Relaxed structures from a DFT study of Ta(NtBu)(NEt2)3 adsorbed on a free monolayer of MoS2

They can include metastable forms and reference structures, such as a clean host or a free molecule. Learned potentials proposed many of the starting structures, and made any amorphous part.

A slab (C16H39Mo16N4S32Ta), relaxed in r2SCAN+rVV10 with the first atom held:
108
Lattice="12.6927 0 0 -6.3464 10.9922 0 0 0 27" pbc="T T F"
S 1.587 0.916 5
S 4.764 0.92 5.003
S 7.934 0.921 5.002
S 11.107 0.921 4.997
S 0.003 3.671 4.996
S 3.175 3.671 5
S 6.348 3.669 5.005
S 9.519 3.672 4.999
S -1.586 6.421 4.996
S 1.589 6.418 4.999
S 4.762 6.416 5.001
S 7.933 6.417 5.001
S -3.171 9.169 5.003
S 0.002 9.169 5.004
S 3.173 9.166 5.001
S 6.348 9.165 5.001
Mo 0 1.839 6.55
Mo 3.174 1.838 6.553
Mo 6.349 1.838 6.56
Mo 9.523 1.839 6.553
Mo -1.585 4.586 6.551
Mo 1.588 4.586 6.555
Mo 4.76 4.585 6.558
Mo 7.935 4.587 6.558
Mo -3.173 7.336 6.554
Mo 0.003 7.335 6.553
Mo 3.176 7.333 6.556
Mo 6.347 7.333 6.557
Mo -4.759 10.08 6.559
Mo -1.585 10.082 6.561
Mo 1.589 10.083 6.56
Mo 4.762 10.082 6.555
S 1.584 0.926 8.101
S 4.757 0.924 8.111
S 7.943 0.925 8.111
S 11.109 0.923 8.111
S 0.001 3.67 8.11
S 3.173 3.668 8.114
S 6.348 3.671 8.115
S 9.524 3.671 8.113
S -1.587 6.419 8.097
S 1.589 6.418 8.111
S 4.761 6.418 8.114
S 7.935 6.42 8.114
S -3.172 9.165 8.119
S 0.001 9.163 8.118
S 3.178 9.164 8.111
S 6.345 9.164 8.113
H 6.699 0.002 10.349
H -2.775 6.882 10.504
H -4.851 10.261 10.48
H 3.026 1.355 10.577
H -0.037 7.001 10.686
H -0.932 5.484 10.816
H 6.895 2.406 10.936
H 2.369 10.175 10.943
H 5.224 0.632 11.051
H 1.633 8.577 11.062
H 0.202 0.271 11.168
C 6.257 0.379 11.285
H 1.726 2.289 11.336
H 8.04 5.541 11.42
C -0.291 6.18 11.36
H -3.903 7.884 11.401
C -5.302 10.608 11.411
C 2.564 1.614 11.532
C -3.16 7.093 11.513
H 0.627 5.65 11.623
C 2.111 9.373 11.638
C 7.006 1.638 11.706
H 8.076 1.462 11.837
H 7.011 9.737 11.95
H 3.306 2.143 12.136
H 9.566 4.99 12.102
C 8.874 5.834 12.063
H 3.043 8.987 12.056
C 2.095 0.346 12.257
N -0.124 10.311 12.283
N -2.096 7.623 12.354
N -3.133 10.463 12.452
H 6.607 2.034 12.643
C -0.98 6.715 12.609
C 1.19 9.872 12.746
Ta -1.777 9.462 13.027
H 8.489 6.006 13.071
H -1.307 5.874 13.239
H -0.237 7.253 13.219
H 1.692 10.685 13.293
H 0.605 1.363 13.48
H 1.046 9.076 13.487
C 1.485 0.727 13.612
H 2.216 1.267 14.217
H -5.157 10.819 14.155
H 4.673 1.085 14.307
H 6.227 0.681 15.043
N -1.689 9.417 15.041
H -1.65 7.33 15.148
C 5.168 0.84 15.252
H -4.05 8.001 15.298
C -1.949 8.179 15.77
H 5.066 1.701 15.915
C -1.795 10.598 15.889
H -2.843 10.813 16.143
C -3.407 7.991 16.182
H -3.543 7.038 16.698
H -1.308 8.15 16.664
H -1.282 10.391 16.841
H -3.74 8.784 16.854

A slab (C16H39Mo16N4S32Ta), relaxed in r2SCAN+rVV10 with the first atom held:
108
Lattice="12.6927 0 0 -6.3464 10.9922 0 0 0 27" pbc="T T F"
S 1.587 0.916 5
S 4.759 0.912 5.009
S 7.929 0.911 5.008
S 11.103 0.913 5.003
S 0 3.661 5.004
S 3.172 3.66 5.007
S 6.344 3.658 5.007
S 9.516 3.66 5.004
S -1.589 6.409 5.006
S 1.581 6.408 5.007
S 4.757 6.407 5.004
S 7.931 6.408 5.005
S -3.173 9.155 5.003
S -0.003 9.155 5.01
S 3.167 9.156 5.003
S 6.343 9.155 5
Mo -0.001 1.828 6.558
Mo 3.171 1.829 6.563
Mo 6.345 1.827 6.565
Mo 9.516 1.828 6.561
Mo -1.588 4.575 6.558
Mo 1.586 4.577 6.562
Mo 4.758 4.576 6.561
Mo 7.93 4.577 6.56
Mo -3.177 7.324 6.562
Mo -0.003 7.323 6.565
Mo 3.169 7.325 6.558
Mo 6.345 7.325 6.56
Mo -4.763 10.074 6.553
Mo -1.589 10.072 6.563
Mo 1.584 10.071 6.563
Mo 4.757 10.07 6.555
S 1.583 0.911 8.115
S 4.757 0.912 8.121
S 7.932 0.91 8.119
S 11.105 0.907 8.109
S 0 3.659 8.114
S 3.172 3.661 8.12
S 6.346 3.66 8.118
S 9.516 3.664 8.112
S -1.591 6.403 8.117
S 1.586 6.407 8.12
S 4.754 6.411 8.108
S 7.93 6.408 8.121
S -3.181 9.159 8.11
S -0.005 9.155 8.123
S 3.173 9.155 8.117
S 6.346 9.161 8.112
H -2.436 7.657 10.436
H 8.492 2.605 10.507
H 6.159 7.396 10.486
H 5.376 4.943 10.587
H 10.691 2.01 10.714
H -1.609 3.732 10.692
H -4.099 7.631 10.991
H -0.315 7.444 11.059
H -3.221 9.912 11.114
H -0.473 5.688 11.153
H 4.633 7.91 11.229
C -1.595 2.83 11.308
H 3.854 5.497 11.312
C -3.071 7.772 11.329
H 7.116 3.168 11.439
C 5.652 7.57 11.437
H 7.184 0.717 11.457
H -0.557 2.586 11.544
C 8.084 2.673 11.528
C 4.879 5.182 11.53
C -0.324 6.593 11.745
C -2.902 9.189 11.869
H 6.186 8.363 11.966
H 8.831 0.696 12.078
C 7.898 1.264 12.078
H 4.845 4.274 12.137
H -1.864 9.415 12.121
H 0.66 6.541 12.216
C 5.652 6.282 12.269
N -2.778 6.716 12.289
N 8.926 3.529 12.351
N 7.006 5.852 12.459
C 10.287 3.05 12.577
C -1.412 6.736 12.807
H -3.511 9.337 12.764
Ta 8.625 5.368 13.022
H 7.515 1.294 13.101
H 10.273 2.128 13.175
H -1.884 3.789 13.205
H -1.236 7.659 13.38
H -1.31 5.925 13.538
H 3.942 6.84 13.499
C 4.986 6.542 13.627
H 5.02 5.637 14.237
H 5.51 7.337 14.161
H 7.848 7.838 14.348
N 8.723 5.32 15.037
H 9.481 3.373 15.115
H -3.257 7.973 15.109
H 6.995 3.171 15.227
C -4.31 7.757 15.298
C 8.898 4.053 15.742
C 8.213 6.375 15.904
H -4.708 8.52 15.97
C 7.59 3.364 16.123
H 7.151 6.216 16.143
H 7.786 2.412 16.621
H 9.498 4.23 16.648
H 6.995 3.978 16.8
H 8.755 6.332 16.861

A slab (C16H39Mo16N4S32Ta), relaxed in r2SCAN+rVV10 with the first atom held:
108
Lattice="12.6927 0 0 -6.3464 10.9922 0 0 0 27" pbc="T T F"
S 1.587 0.916 5
S 4.763 0.914 5.002
S 7.933 0.917 5.002
S 11.107 0.919 5.001
S 0 3.666 5.003
S 3.174 3.666 5
S 6.349 3.666 5.003
S 9.52 3.669 5.003
S -1.587 6.414 5.004
S 1.588 6.412 5
S 4.761 6.414 4.999
S 7.934 6.414 5.004
S -3.171 9.16 5.007
S 0.001 9.163 5.003
S 3.174 9.164 5.001
S 6.347 9.165 5.003
Mo 0.001 1.834 6.558
Mo 3.176 1.833 6.553
Mo 6.347 1.833 6.558
Mo 9.519 1.835 6.554
Mo -1.585 4.582 6.56
Mo 1.588 4.581 6.558
Mo 4.761 4.583 6.555
Mo 7.934 4.582 6.561
Mo -3.173 7.329 6.562
Mo 0.004 7.33 6.555
Mo 3.175 7.33 6.553
Mo 6.345 7.332 6.555
Mo -4.758 10.078 6.559
Mo -1.585 10.076 6.562
Mo 1.588 10.077 6.558
Mo 4.76 10.08 6.559
S 1.593 0.92 8.108
S 4.76 0.918 8.115
S 7.935 0.917 8.113
S 11.101 0.922 8.109
S 0 3.666 8.117
S 3.177 3.663 8.111
S 6.344 3.665 8.113
S 9.523 3.663 8.117
S -1.579 6.415 8.112
S 1.592 6.415 8.108
S 4.76 6.414 8.113
S 7.925 6.417 8.112
S -3.173 9.161 8.119
S 0.004 9.159 8.117
S 3.174 9.159 8.113
S 6.346 9.164 8.117
H -3.256 5.713 10.22
H -0.151 0.775 10.37
H 7.916 3.986 10.483
H 1.601 4.508 10.507
H 0.051 6.537 10.684
H 0.457 2.353 10.828
H 3.559 10.842 10.839
H 5.091 9.985 11.017
H 8.958 1.785 11.065
C 0.124 1.396 11.234
H 2.139 0.635 11.284
C -3.166 5.742 11.318
H 7.229 1.823 11.436
H 2.86 5.367 11.412
C 8.194 3.749 11.523
C 1.978 4.726 11.508
H -2.183 6.151 11.543
H 7.446 6.382 11.529
H 1.357 7.379 11.536
H -4.068 7.687 11.493
C 4.244 10.402 11.567
C 8.2 2.245 11.701
C 0.487 6.73 11.666
N 9.475 4.373 11.825
C 8.445 6.673 11.858
C 1.285 0.724 11.96
H 2.279 3.783 11.972
N 11.639 1.65 12.055
H 7.403 4.186 12.15
H 3.731 9.571 12.058
C 0.885 5.409 12.339
H -0.252 7.259 12.274
H -5.315 10.71 12.301
N -0.259 4.545 12.411
C 11.034 0.436 12.606
H 8.4 1.961 12.74
Ta -1.648 3.465 12.69
H 1.594 1.31 12.828
H 8.456 6.694 12.95
H 10.174 0.727 13.216
H 5.387 10.943 13.303
C 1.412 5.702 13.749
H 2.264 6.387 13.71
H 1.732 4.78 14.237
H 8.589 3.639 14.339
H 0.614 2.772 14.443
H 0.625 6.157 14.354
N 10.635 3.343 14.653
H -3.106 5.86 14.952
H -0.197 1.369 15.145
C 9.316 3.727 15.151
C 0.123 2.394 15.342
C -1.061 3.268 15.716
C 9.254 5.146 15.71
H 9.006 3.013 15.93
H -0.698 4.269 15.991
H 8.233 5.4 16.003
H 0.86 2.381 16.147
H -1.543 2.855 16.615
H -2.8 5.26 16.587

A slab (C16H39Mo16N4S32Ta), relaxed in r2SCAN+rVV10 with the first atom held:
108
Lattice="12.6927 0 0 -6.3464 10.9922 0 0 0 27" pbc="T T F"
S 1.587 0.916 5
S 4.761 0.918 5.002
S 7.933 0.917 5.008
S 11.104 0.918 5.002
S 0.001 3.667 4.998
S 3.176 3.666 4.998
S 6.348 3.666 5.001
S 9.522 3.665 5.002
S -1.585 6.417 5.006
S 1.587 6.419 5.005
S 4.758 6.415 5.003
S 7.936 6.416 5.002
S -3.173 9.162 5.005
S 0.002 9.163 5.008
S 3.17 9.163 5.007
S 6.346 9.163 5.003
Mo 0.001 1.833 6.553
Mo 3.171 1.835 6.555
Mo 6.347 1.836 6.56
Mo 9.52 1.835 6.561
Mo -1.585 4.583 6.557
Mo 1.59 4.583 6.553
Mo 4.761 4.582 6.557
Mo 7.936 4.583 6.555
Mo -3.173 7.331 6.561
Mo 0.001 7.331 6.563
Mo 3.173 7.331 6.563
Mo 6.347 7.329 6.556
Mo -4.76 10.079 6.56
Mo -1.587 10.078 6.559
Mo 1.586 10.079 6.566
Mo 4.758 10.078 6.558
S 1.586 0.922 8.117
S 4.755 0.919 8.107
S 7.932 0.922 8.121
S 11.108 0.919 8.112
S 0.007 3.667 8.1
S 3.174 3.666 8.113
S 6.351 3.672 8.11
S 9.521 3.668 8.115
S -1.586 6.412 8.118
S 1.588 6.41 8.118
S 4.761 6.413 8.116
S 7.932 6.414 8.115
S -3.173 9.164 8.116
S -0.002 9.163 8.121
S 3.175 9.163 8.12
S 6.343 9.158 8.108
H -5.231 9.975 10.369
H 5.029 2.488 10.486
H 1.227 4.253 10.555
H -0.967 2.52 10.691
H -1.067 4.277 10.844
H -1.34 10.931 10.783
H -3.91 7.954 10.966
H 5.318 9.549 10.96
H -3.659 10.38 11.03
H 11.328 0.277 11.168
H 6.623 2.49 11.266
C -4.63 9.959 11.291
C 5.546 2.552 11.445
C -1.206 3.335 11.378
H 2.731 4.043 11.438
C 1.669 4.258 11.564
H 2.005 6.387 11.567
H 10.432 3.262 11.652
C -4.456 8.51 11.733
C 5.082 10.32 11.698
H 0.202 10.983 11.655
C 5.463 0.067 11.767
H 5.321 3.526 11.887
H 7.281 8.003 11.882
H 4.117 10.067 12.142
C 1.488 5.642 12.176
H 0.437 5.935 12.226
N -5.225 10.835 12.292
C 5.067 1.424 12.366
N 1.109 3.178 12.365
H -1.225 10.246 12.411
N 3.639 1.497 12.486
C -0.327 3.262 12.621
H -3.889 8.453 12.665
C 6.158 10.412 12.776
Ta 1.943 1.508 13.037
H -0.62 2.374 13.205
H 1.9 5.675 13.187
H -0.549 4.118 13.275
H 6.238 9.442 13.29
H 12.181 0.126 13.55
C 5.715 1.582 13.748
H 6.806 1.577 13.671
H 5.4 2.524 14.202
H 5.41 0.766 14.405
H -2.952 10.335 14.355
N 1.816 1.497 15.049
H -4.465 9.738 15.044
H 0.559 3.166 15.136
H 2.894 4.032 15.306
C -3.524 10.238 15.283
C 1.293 2.657 15.767
C 2.571 0.602 15.918
H -2.953 9.601 15.961
H 3.535 1.048 16.206
C 2.358 3.666 16.186
H 0.748 2.307 16.657
H 1.903 4.52 16.693
H 2.004 0.462 16.851
H 3.087 3.224 16.867

The free adsorbate (C16H39N4Ta), relaxed in r2SCAN+rVV10:
60
C16H39N4Ta
Ta 0.1 -0.049 0.117
C -2.793 1.338 -2.232
C -2.237 1.896 -0.915
C -1.692 3.31 -1.156
C -3.352 1.943 0.137
N -1.182 1.043 -0.45
H -1.999 1.276 -2.978
H -3.59 1.978 -2.62
H -3.196 0.336 -2.079
H -2.481 3.972 -1.52
H -0.891 3.285 -1.896
H -1.291 3.728 -0.232
H -2.966 2.337 1.079
H -3.736 0.938 0.32
H -4.177 2.578 -0.195
C -2.129 -3.663 -0.32
C -1.636 -2.384 -0.987
N -0.361 -1.9 -0.47
C 0.748 -2.841 -0.58
C 1.075 -3.261 -2.009
H -2.182 -3.538 0.764
H -1.48 -4.514 -0.532
H -3.127 -3.913 -0.685
H -2.366 -1.589 -0.832
H -1.579 -2.544 -2.074
H 0.564 -3.732 0.038
H 1.642 -2.37 -0.149
H 0.26 -3.833 -2.454
H 1.968 -3.888 -2.028
H 1.252 -2.38 -2.629
C 3.975 -0.67 -1.013
C 3.055 0.133 -0.098
N 1.807 0.558 -0.724
C 1.955 1.583 -1.751
C 2.241 2.971 -1.189
H 4.854 -1.014 -0.463
H 4.327 -0.071 -1.854
H 3.456 -1.54 -1.418
H 3.602 0.998 0.304
H 2.809 -0.478 0.781
H 2.747 1.3 -2.457
H 1.027 1.613 -2.326
H 3.176 2.997 -0.626
H 2.32 3.704 -1.995
H 1.433 3.276 -0.522
C -0.027 2.443 2.559
C -0.239 1.026 3.062
N 0.239 0.023 2.118
C 0.709 -1.196 2.765
C -0.392 -1.999 3.448
H -0.407 3.169 3.28
H -0.546 2.591 1.612
H 1.036 2.636 2.396
H -1.303 0.877 3.296
H 0.305 0.897 4.009
H 1.192 -1.839 2.016
H 1.493 -0.944 3.495
H 0.009 -2.914 3.89
H -0.863 -1.421 4.245
H -1.16 -2.27 2.721
